Relaxed point defects in MgAs2 (I4122)

Each is one defect in a periodic cell, named by the atoms that it adds and removes. Nearby atoms may have rearranged, and its site needn't be the most stable one. Unless it was free, the lattice is the bulk crystal's, which may come from another functional.

Mg in place of one As atom (As31Mg17, charge +3), relaxed in r2SCAN:
48
Lattice="-7.9448 7.9448 0 -7.9448 -7.9448 0 -7.9448 0 9.2043" pbc="T T T"
As -11.507 -2 0.575
As -3.562 -1.971 0.577
Mg -9.178 1.99 0.579
As -4.417 1.985 0.576
Mg -8.029 -4.074 1.156
Mg -7.557 4.433 1.212
As -13.716 0.931 1.288
As -9.953 -0.424 1.643
As -2.055 -0.4 1.725
As -5.95 0.484 1.754
Mg -11.878 -4.012 2.313
Mg -12.29 4.38 2.465
As -8.362 -1.936 2.793
As -15.451 1.862 2.817
As -7.561 2.021 2.798
As -16.484 -1.922 2.969
Mg -11.933 0.066 3.363
Mg -3.985 0.074 3.5
As -13.999 -4.31 3.935
As -9.909 -3.463 3.984
As -10.068 4.392 3.978
As -14.038 3.392 4.111
Mg -8.031 0.024 4.552
Mg -15.988 0.003 4.68
As -12.473 -5.851 5.132
As -11.477 -1.986 5.178
As -12.474 1.877 5.221
As -11.588 5.956 5.178
Mg -15.986 -3.973 5.674
Mg -15.975 3.953 5.805
As -6.092 0.58 6.243
As -9.909 -0.509 6.373
As -18.015 -0.422 6.376
As -14.001 0.34 6.419
Mg -11.928 3.894 6.855
Mg -11.934 -4.038 6.991
As -16.485 -2.05 7.386
As -15.449 -5.832 7.535
As -15.507 1.954 7.558
As -16.306 5.91 7.565
Mg -20.236 -0.409 7.891
Mg -11.881 0.038 8.04
As -17.945 -3.571 8.631
As -13.893 3.488 8.602
As -17.9 4.397 8.713
As -13.718 -4.895 9.064
Mg -15.508 -0.456 9.143
Mg -15.974 -7.837 9.2

Mg in place of one As atom (As31Mg17, charge +5), relaxed in r2SCAN:
48
Lattice="-7.9448 7.9448 0 -7.9448 -7.9448 0 -7.9448 0 9.2043" pbc="T T T"
Mg -0.149 0.103 -0.001
As -3.618 -1.994 0.525
As -11.567 -1.979 0.625
Mg -9.101 1.986 0.575
As -4.444 1.987 0.575
Mg -8.091 -4.07 1.15
Mg -7.49 4.46 1.264
As -13.772 1.005 1.359
As -9.93 -0.427 1.604
As -2.117 -0.415 1.696
As -5.981 0.513 1.764
Mg -11.87 -4.042 2.321
Mg -12.223 4.375 2.461
As -8.338 -1.895 2.766
As -7.58 2.056 2.822
As -15.529 1.902 2.851
As -16.537 -1.881 2.959
Mg -11.896 0.05 3.35
Mg -4.044 0.051 3.499
As -14.01 -4.26 3.934
As -9.855 -3.462 3.952
As -10.066 4.403 3.974
As -13.948 3.334 4.096
Mg -7.993 0.058 4.554
Mg -16.008 0.016 4.693
As -12.458 -5.79 5.097
As -11.374 -1.986 5.179
As -11.604 5.958 5.177
As -12.454 1.818 5.259
Mg -16.008 -3.988 5.661
Mg -15.938 3.918 5.8
As -13.952 -7.307 6.259
As -9.855 -0.506 6.402
As -18.008 -0.433 6.381
As -14.009 0.29 6.421
Mg -11.987 3.922 6.857
Mg -11.893 -4.025 7.007
As -16.533 -2.092 7.396
As -15.524 -5.869 7.505
As -15.525 1.92 7.532
As -16.284 5.872 7.59
Mg -20.17 -0.408 7.888
Mg -11.871 0.069 8.034
As -13.927 3.463 8.59
As -18.005 -3.555 8.66
As -17.87 4.398 8.752
As -13.768 -4.978 9.002
Mg -15.438 -0.487 9.096

Mg in place of one As atom (As31Mg17, charge -1, atomic moments summing to 0.6 μB), relaxed in r2SCAN:
48
Lattice="-7.9448 7.9448 0 -7.9448 -7.9448 0 -7.9448 0 9.2043" pbc="T T T"
Mg -15.824 0.025 0.03
Mg -12.374 2.007 0.543
As -11.45 -2.06 0.568
As -3.511 -1.935 0.593
As -4.422 1.974 0.566
Mg -7.861 -3.989 1.109
Mg -7.971 3.97 1.16
As -9.967 -0.454 1.698
As -1.94 -0.423 1.746
As -5.962 0.427 1.696
As -13.905 0.286 1.777
Mg -11.909 -4.008 2.313
Mg -11.956 4.234 2.458
As -8.397 -2 2.844
As -15.423 1.956 2.841
As -7.5 1.969 2.85
As -16.335 -2.013 2.907
Mg -11.94 0.01 3.445
Mg -3.958 -0.004 3.433
As -13.91 -4.434 4.007
As -9.917 -3.533 4.024
As -13.931 3.514 4.051
As -9.899 4.38 4.076
Mg -15.865 0.001 4.555
Mg -7.979 -0.008 4.572
As -12.39 -5.981 5.153
As -11.465 -1.997 5.171
As -12.386 1.984 5.191
As -11.466 5.952 5.18
Mg -15.813 -3.939 5.805
Mg -15.901 3.987 5.776
As -9.931 -0.457 6.33
As -17.876 -0.399 6.295
As -6 0.443 6.29
As -13.924 0.452 6.332
Mg -11.92 -4.009 6.891
Mg -11.88 3.943 6.917
As -16.343 -1.939 7.446
As -15.438 -5.931 7.485
As -15.444 2.005 7.496
As -16.346 5.967 7.51
Mg -19.949 -0.302 7.911
Mg -11.937 -0.007 8.034
As -13.931 -4.238 8.517
As -17.819 -3.55 8.604
As -13.897 3.538 8.649
As -17.912 4.411 8.664
Mg -15.937 0.018 9.195

Mg in place of one As atom (As31Mg17, charge -3), loosely relaxed in r2SCAN:
48
Lattice="-7.9448 7.9448 0 -7.9448 -7.9448 0 -7.9448 0 9.2043" pbc="T T T"
Mg -15.787 -0.015 0.035
As -11.495 -2.05 0.489
Mg -12.097 1.978 0.576
As -4.442 1.983 0.571
As -3.55 -1.932 0.652
Mg -7.838 -3.961 1.108
Mg -8.039 3.941 1.176
As -10.085 -0.317 1.554
As -1.925 -0.389 1.748
As -5.985 0.425 1.684
As -13.908 0.407 1.78
Mg -11.932 -3.957 2.291
Mg -11.89 4.093 2.42
As -8.439 -1.995 2.82
As -16.304 -1.99 2.886
As -7.533 1.948 2.86
As -15.451 2.038 2.89
Mg -3.965 -0.038 3.412
Mg -11.969 0.065 3.422
As -13.904 -4.481 4.009
As -9.948 -3.52 4.017
As -13.916 3.597 4.086
As -9.86 4.405 4.065
Mg -15.808 0.024 4.516
Mg -7.987 -0.063 4.573
As -12.361 -6.006 5.139
As -11.517 -1.99 5.172
As -12.361 2.027 5.208
As -11.428 5.956 5.174
Mg -15.811 -4.005 5.83
Mg -15.93 4.029 5.771
As -9.953 -0.457 6.327
As -17.801 -0.439 6.283
As -5.972 0.37 6.261
As -13.905 0.503 6.339
Mg -11.971 -4.042 6.923
Mg -11.907 4.001 6.935
As -15.447 -6.016 7.458
As -16.304 -1.99 7.464
As -15.477 2.02 7.488
As -16.389 5.964 7.527
Mg -19.837 -0.135 7.924
Mg -11.936 -0.024 8.055
As -13.9 -4.391 8.57
As -17.812 -3.595 8.599
As -13.927 3.543 8.663
As -18.025 4.292 8.78
Mg -15.984 0.026 9.169

Mg in place of one As atom (As31Mg17, charge +2, atomic moments summing to 0.3 μB), relaxed in r2SCAN:
48
Lattice="-7.9448 7.9448 0 -7.9448 -7.9448 0 -7.9448 0 9.2043" pbc="T T T"
Mg -8.007 -7.837 0.017
As -11.479 -2.021 0.589
As -3.537 -1.954 0.562
Mg -9.63 1.994 0.591
As -4.43 1.987 0.575
Mg -7.996 -4.078 1.13
Mg -7.666 4.323 1.189
As -13.678 0.93 1.305
As -9.883 -0.5 1.679
As -2.045 -0.397 1.739
As -5.952 0.463 1.743
Mg -11.895 -4.015 2.334
Mg -12.19 4.134 2.291
As -15.449 1.861 2.804
As -7.572 2.003 2.763
As -8.331 -2.048 2.859
As -16.462 -1.937 2.959
Mg -11.866 0.091 3.369
Mg -4.006 0.045 3.496
As -14.018 -4.338 3.945
As -9.909 -3.541 4.032
As -10.09 4.423 3.977
As -14.016 3.424 4.066
Mg -7.992 0.005 4.525
Mg -16.003 0.004 4.683
As -12.487 -5.868 5.133
As -11.447 -1.986 5.178
As -12.485 1.898 5.221
As -11.623 5.96 5.179
Mg -16.001 -3.971 5.675
Mg -15.931 3.97 5.827
As -9.911 -0.428 6.321
As -6.076 0.55 6.283
As -18.035 -0.445 6.382
As -14.019 0.372 6.411
Mg -11.947 3.926 6.86
Mg -11.861 -4.066 6.986
As -16.46 -2.029 7.398
As -16.277 6.024 7.493
As -15.448 -5.831 7.551
As -15.52 1.976 7.594
Mg -11.898 0.041 8.022
Mg -20.15 -0.183 8.054
As -17.93 -3.574 8.615
As -13.896 3.513 8.612
As -17.826 4.475 8.678
As -13.666 -4.922 9.054
Mg -15.616 -0.34 9.167

Mg in place of one As atom (As31Mg17, charge -2, atomic moments summing to 0.3 μB), relaxed in r2SCAN:
48
Lattice="-7.9448 7.9448 0 -7.9448 -7.9448 0 -7.9448 0 9.2043" pbc="T T T"
Mg -15.855 0.002 0.015
Mg -12.207 2.06 0.508
As -11.436 -2.063 0.587
As -4.443 1.978 0.558
As -3.546 -1.968 0.657
Mg -7.809 -3.99 1.093
Mg -7.994 4 1.169
As -9.951 -0.458 1.726
As -1.958 -0.4 1.744
As -13.857 0.309 1.658
As -5.994 0.436 1.68
Mg -11.91 -4.019 2.319
Mg -11.78 4.052 2.464
As -15.366 1.95 2.809
As -7.52 1.983 2.843
As -16.32 -1.956 2.916
As -8.383 -2.041 2.856
Mg -11.96 0.047 3.41
Mg -4.003 -0.049 3.418
As -13.91 -4.448 4.009
As -9.922 -3.565 4.03
As -13.88 3.54 4.019
As -9.845 4.44 4.151
Mg -8.03 -0.012 4.552
Mg -15.914 0.068 4.586
As -12.398 -6.013 5.14
As -11.491 -2.011 5.143
As -12.366 1.992 5.203
As -11.45 5.982 5.213
Mg -15.857 4.044 5.748
Mg -15.73 -3.897 5.877
As -6.027 0.383 6.238
As -9.969 -0.457 6.312
As -13.923 0.471 6.338
As -17.904 -0.339 6.38
Mg -11.936 -4.026 6.875
Mg -11.851 3.952 6.926
As -15.503 -6.007 7.418
As -16.343 -1.893 7.474
As -15.44 2.046 7.479
As -16.394 5.969 7.51
Mg -20.049 -0.315 7.959
Mg -11.952 -0.052 8.057
As -13.972 -4.338 8.438
As -17.797 -3.537 8.621
As -13.896 3.573 8.65
As -17.978 4.331 8.733
Mg -15.993 0.089 9.19

As in place of one Mg atom (As33Mg15, charge +1), relaxed in r2SCAN:
48
Lattice="-7.9448 7.9448 0 -7.9448 -7.9448 0 -7.9448 0 9.2043" pbc="T T T"
As -7.782 7.717 0.013
As -3.472 -1.926 0.51
As -12.343 2.028 0.54
As -11.498 -1.974 0.565
As -4.447 2.022 0.585
Mg -8.039 -3.969 1.15
Mg -7.968 3.93 1.149
As -9.959 -0.428 1.71
As -1.884 -0.436 1.661
As -5.963 0.443 1.699
As -13.855 0.591 1.825
Mg -12.003 -3.931 2.313
Mg -11.918 4.036 2.266
As -16.24 -1.971 2.843
As -8.456 -1.994 2.856
As -7.518 1.944 2.892
As -15.418 2.09 2.918
Mg -4.004 0.035 3.432
Mg -11.861 0.021 3.512
As -9.883 4.452 3.944
As -9.976 -3.565 3.983
As -13.945 -4.478 4.09
As -13.854 3.604 4.055
Mg -7.999 -0.053 4.591
Mg -15.857 0.051 4.589
As -11.557 -2.053 5.127
As -11.423 5.985 5.11
As -12.42 -6.022 5.238
As -12.34 2.026 5.2
Mg -15.918 3.9 5.668
Mg -15.942 -3.977 5.767
As -10.055 -0.454 6.244
As -17.839 -0.443 6.304
As -5.971 0.302 6.337
As -13.897 0.49 6.316
Mg -11.979 -3.997 6.912
Mg -11.985 4.048 6.881
As -8.526 -2.007 7.316
As -16.35 -2.004 7.488
As -15.456 2.002 7.476
As -15.444 -6.134 7.552
Mg -19.823 -0.001 8.041
Mg -11.932 0.086 8.033
As -17.924 -3.527 8.602
As -13.933 3.552 8.632
As -17.899 4.415 8.612
As -13.981 -4.487 8.653
Mg -15.908 0.002 9.192

As in place of one Mg atom (As33Mg15, charge +3), relaxed in r2SCAN:
48
Lattice="-7.9448 7.9448 0 -7.9448 -7.9448 0 -7.9448 0 9.2043" pbc="T T T"
As -3.5 -1.919 0.531
As -12.451 1.901 0.504
As -11.482 -2.011 0.597
As -4.396 2.033 0.587
Mg -7.852 3.921 1.14
Mg -8.058 -3.917 1.162
As -9.942 -0.438 1.697
As -14.028 0.482 1.689
As -5.934 0.471 1.684
As -9.84 7.454 1.689
Mg -11.939 3.955 2.226
Mg -11.911 -3.968 2.359
As -16.23 -2.017 2.838
As -15.57 2.015 2.847
As -8.416 -1.953 2.898
As -7.456 1.985 2.897
Mg -11.818 -0.043 3.475
Mg -4.121 0.009 3.508
As -13.928 3.501 3.926
As -9.909 4.412 3.894
As -13.886 -4.436 4.1
As -9.914 -3.492 4.084
Mg -15.917 0.005 4.596
Mg -7.975 0.024 4.589
As -12.408 1.957 5.095
As -11.45 5.929 5.089
As -12.378 -5.987 5.278
As -11.458 -1.965 5.261
Mg -15.917 -3.834 5.681
Mg -15.857 3.853 5.693
As -17.888 -0.479 6.28
As -5.953 0.335 6.333
As -13.939 0.457 6.286
As -9.982 -0.32 6.357
Mg -11.914 3.947 6.825
Mg -11.946 -3.964 6.955
As -15.426 -6.056 7.491
As -16.369 -1.993 7.489
As -8.485 -1.9 7.487
As -15.432 2.008 7.496
Mg -19.839 -0.112 8.02
Mg -12.003 0.091 8.045
As -17.913 -3.544 8.595
As -13.864 3.554 8.591
As -13.994 -4.473 8.671
As -17.84 4.469 8.679
Mg -15.891 0.007 9.197
As -7.972 -0.016 9.188

As in place of one Mg atom (As33Mg15, charge -1), loosely relaxed in r2SCAN:
48
Lattice="-7.9448 7.9448 0 -7.9448 -7.9448 0 -7.9448 0 9.2043" pbc="T T T"
As -11.449 -2.089 0.589
As -3.592 -1.969 0.553
As -12.164 2.041 0.614
As -4.528 2.001 0.589
Mg -7.915 -4.008 1.141
Mg -7.978 4.139 1.152
As -9.952 -0.5 1.698
As -2.13 -0.338 1.684
As -6.081 0.481 1.731
As -13.747 0.639 1.86
Mg -11.982 -4.013 2.329
Mg -11.884 4.039 2.318
As -8.404 -2.018 2.847
As -16.452 -1.826 2.845
As -7.623 2.053 2.845
As -15.395 2.062 2.943
Mg -4.049 -0.024 3.424
Mg -11.796 0.03 3.537
As -14.029 -4.343 4.014
As -9.953 -3.566 3.97
As -13.857 3.597 4.074
As -9.94 4.51 4.052
Mg -7.977 -0.016 4.528
Mg -15.982 0.054 4.672
As -12.385 -5.865 5.031
As -11.528 -2.048 5.115
As -12.348 2.018 5.234
As -11.505 5.992 5.243
Mg -15.925 3.938 5.686
Mg -15.957 -4.027 5.817
As -5.855 0.408 6.081
As -9.996 -0.459 6.235
As -13.898 0.46 6.332
As -17.95 -0.431 6.471
Mg -11.901 -4.006 6.885
Mg -11.953 4.006 6.95
As -8.438 -1.984 7.283
As -16.363 -2.008 7.492
As -15.468 1.993 7.453
As -15.254 -6.265 7.635
Mg -11.878 0.041 8.068
Mg -20.287 -0.21 8.178
As -13.845 -4.537 8.644
As -17.85 -3.611 8.642
As -13.969 3.562 8.625
As -17.875 4.488 8.575
As -22.9 -0.385 9.171
Mg -15.958 0.022 9.175

As in place of one Mg atom (As33Mg15, charge -3), loosely relaxed in r2SCAN:
48
Lattice="-7.9448 7.9448 0 -7.9448 -7.9448 0 -7.9448 0 9.2043" pbc="T T T"
Mg -7.894 -0.035 0.062
As -3.432 -1.938 0.625
As -12.378 2 0.623
As -4.438 2.015 0.638
As -11.583 -1.708 0.728
Mg -8.211 -4.415 1.027
Mg -7.94 3.988 1.159
As -13.876 0.366 1.709
As -5.925 0.451 1.772
As -9.78 7.47 1.795
As -9.82 -0.419 1.877
Mg -11.934 -3.866 2.268
Mg -11.947 4.01 2.31
As -8.299 -2.151 2.77
As -15.351 1.89 2.938
As -7.505 1.966 2.905
As -16.347 -2.091 3
Mg -11.939 -0.085 3.457
Mg -3.867 -0.068 3.453
As -9.862 -3.702 3.891
As -13.854 -4.471 4.017
As -13.857 3.45 4.104
As -9.99 4.31 4.116
Mg -7.946 -0.145 4.521
Mg -15.828 -0.053 4.67
As -11.453 -2.206 5.042
As -12.372 -6.049 5.201
As -12.336 1.888 5.224
As -11.525 5.891 5.252
Mg -15.834 -3.798 5.667
Mg -15.88 3.925 5.751
As -9.91 -0.693 6.182
As -17.916 -0.448 6.323
As -5.98 0.313 6.305
As -13.807 0.341 6.451
Mg -11.911 -4.034 6.934
Mg -11.707 3.76 6.974
As -15.346 -5.799 7.237
As -16.273 5.888 7.443
As -16.395 -1.954 7.529
As -15.398 1.916 7.496
Mg -19.92 0.068 8.062
Mg -11.474 0.192 8.073
As -9.287 1.712 8.568
As -13.896 3.511 8.627
As -17.845 4.4 8.609
As -13.89 -4.376 8.671
As -18.038 -3.292 8.769

As in place of one Mg atom (As33Mg15, charge +2, atomic moments summing to 0.5 μB), relaxed in r2SCAN:
48
Lattice="-7.9448 7.9448 0 -7.9448 -7.9448 0 -7.9448 0 9.2043" pbc="T T T"
As -3.486 -1.912 0.525
As -12.397 1.987 0.517
As -11.496 -1.981 0.58
As -4.428 2.036 0.583
Mg -7.926 3.913 1.145
Mg -8.06 -3.947 1.153
As -9.949 -0.434 1.708
As -5.944 0.458 1.692
As -9.817 7.486 1.664
As -13.914 0.552 1.774
Mg -11.926 4.012 2.25
Mg -11.971 -3.939 2.333
As -16.23 -1.999 2.838
As -8.431 -1.977 2.875
As -7.489 1.957 2.895
As -15.485 2.055 2.886
Mg -11.836 -0.01 3.501
Mg -4.041 0.029 3.456
As -9.89 4.428 3.921
As -9.949 -3.528 4.024
As -13.886 3.561 3.993
As -13.92 -4.463 4.096
Mg -15.879 0.02 4.59
Mg -7.978 -0.023 4.594
As -11.424 5.964 5.093
As -11.51 -2.015 5.196
As -12.375 1.995 5.155
As -12.399 -6.009 5.255
Mg -15.933 -3.923 5.734
Mg -15.891 3.874 5.678
As -17.858 -0.454 6.291
As -10.015 -0.4 6.302
As -5.96 0.318 6.339
As -13.915 0.47 6.304
Mg -11.981 -3.984 6.932
Mg -11.959 4.012 6.852
As -8.522 -1.99 7.395
As -15.442 -6.102 7.524
As -16.365 -2.001 7.487
As -15.447 2.001 7.483
Mg -19.823 -0.039 8.03
Mg -11.962 0.097 8.041
As -17.93 -3.53 8.6
As -13.91 3.556 8.61
As -14 -4.472 8.658
As -17.895 4.428 8.653
Mg -15.894 -0.003 9.195
As -15.797 7.809 9.202

As in place of one Mg atom (As33Mg15, charge -2, atomic moments summing to 0.5 μB), loosely relaxed in r2SCAN:
48
Lattice="-7.9448 7.9448 0 -7.9448 -7.9448 0 -7.9448 0 9.2043" pbc="T T T"
As -14.676 -1.115 0.117
As -4.432 1.971 0.547
As -11.394 -2.032 0.59
As -3.51 -1.974 0.584
As -12.366 1.957 0.567
Mg -7.712 4.48 1.108
Mg -7.92 -4.036 1.157
As -9.897 -0.464 1.737
As -6.037 0.522 1.719
As -2.044 -0.395 1.771
As -13.803 0.45 1.886
Mg -11.92 -3.987 2.274
Mg -11.936 3.961 2.253
As -7.572 2.171 2.723
As -8.365 -2.007 2.884
As -15.473 1.912 2.899
As -16.55 -1.942 3.07
Mg -4.032 0.036 3.448
Mg -11.804 -0.011 3.528
As -13.983 -4.239 3.921
As -9.926 -3.549 3.996
As -13.914 3.474 3.995
As -10.148 4.479 4.165
Mg -7.986 0.132 4.466
Mg -16.042 0.02 4.745
As -12.448 -5.8 5.047
As -11.44 -2.007 5.195
As -12.368 1.959 5.193
As -11.683 6.044 5.298
Mg -15.946 -3.917 5.732
Mg -15.886 3.921 5.69
As -6.045 0.626 6.167
As -9.89 -0.428 6.303
As -13.887 0.384 6.307
As -18.073 -0.368 6.474
Mg -11.889 -3.994 6.935
Mg -11.866 3.944 6.903
As -8.391 -2.038 7.359
As -16.42 -1.908 7.441
As -15.429 1.949 7.424
As -15.492 -5.876 7.45
Mg -20.363 -0.239 8.104
Mg -11.867 -0.018 8.053
As -13.885 3.48 8.542
As -13.9 -4.411 8.625
As -17.818 -3.556 8.623
As -17.832 4.425 8.621
Mg -15.94 0.047 9.185
